CaPt3P (P4mm)

This crystal was modelled from SrPt3P (P4mm; itself a constructed crystal) by replacing Sr by Ca.

Method
Structure relaxed by PBEsol in our DFT code. Relaxed separately: the hybrid HSE06 (our DFT code).

Computing times, on virtual CPUs of a shared AMD EPYC server
Method | k-points | One run
PBEsol (our DFT code) | 10×10×7 | 33 s on 1 CPU
r2SCAN (our DFT code) | 10×10×7 | 41 s on 1 CPU
OFR2 (VASP) | 10×10×7 | not given
HSE06 (our DFT code) | 8×8×6 | 46 s on 4 CPUs
One run is the wall time to compute the 5-atom cell from scratch, at fixed geometry with those k-points, plus any analysis of its bands, orbitals and charges, which differs between methods.

The formation energy's elemental references include orthorhombic P. The plasma energy is the unscreened one, from the bands' slopes on the Fermi surface, which was sampled on a fine grid of its own, and not on the k-mesh. It is not the plasmon's energy, which is shifted by transitions between bands. Among metals that have been measured, Drude fits to optical data mostly come within 10% of such values for simple and noble metals. They are up to about 40% lower for transition metals and their compounds, and lower still for strongly correlated ones. The mean over directions is a root mean square. Spin-orbit coupling can matter with Pt: in tests on metals with 5d elements, it lowered the plasma energy by 5% typically and 17% at most. The resistivity is only the part that phonons cause in a perfect, ordered crystal, by the Boltzmann equation with harmonic phonons and no thermal expansion. In tests, half of 74 compounds measured 1.1 to 2 times r2SCAN's value, or 1.2 to 2.1 times PBEsol's, in part from their defects. A quarter measured more, carbides often several times as much, and a few about a third less than was computed. Spin-orbit coupling is left out, and can matter with Pt: in tests with Ta, W, Re, Ir and Pt, leaving it out put the resistivity 4 to 36% low. The mean over directions is the inverse of the mean conductivity, and is near a polycrystal's value. HSE06 tends to make a metal's bands too wide and its moments too large, so a GGA is often nearer to measurement.

Properties
Method | Formation energy (eV/atom) | Volume per atom (Å³) | Resistivity from phonons at 300 K (mean over directions), in μΩ cm | Drude plasma energy (mean over directions), in eV
PBEsol | −0.888 | 17.15 | 23.9 | 4.88
HSE06 | −1.003 | 17.41 | n/a | n/a

It has no band gap in PBEsol. It has none in HSE06 either. Local-orbital vdW-DF2 in the program SIESTA disagrees on the volume per atom, giving 19.67 Å³.

Stability
At 0 K, PBEsol finds no imaginary vibration in a supercell of 90 atoms.

Structure
The crystal is tetragonal (P4mm). Its primitive cell in JSON:
{"lattice_angstrom": [[3.9824, 0.0, 0.0], [0.0, 3.9824, 0.0], [0.0, 0.0, 5.4082]], "species": ["P", "Ca", "Pt", "Pt", "Pt"], "fractional": [[0.5, 0.5, 0.735], [0.0, 0.0, 0.9993], [0.5, 0.5, 0.1428], [0.5, 0.0, 0.5033], [0.0, 0.5, 0.5033]]}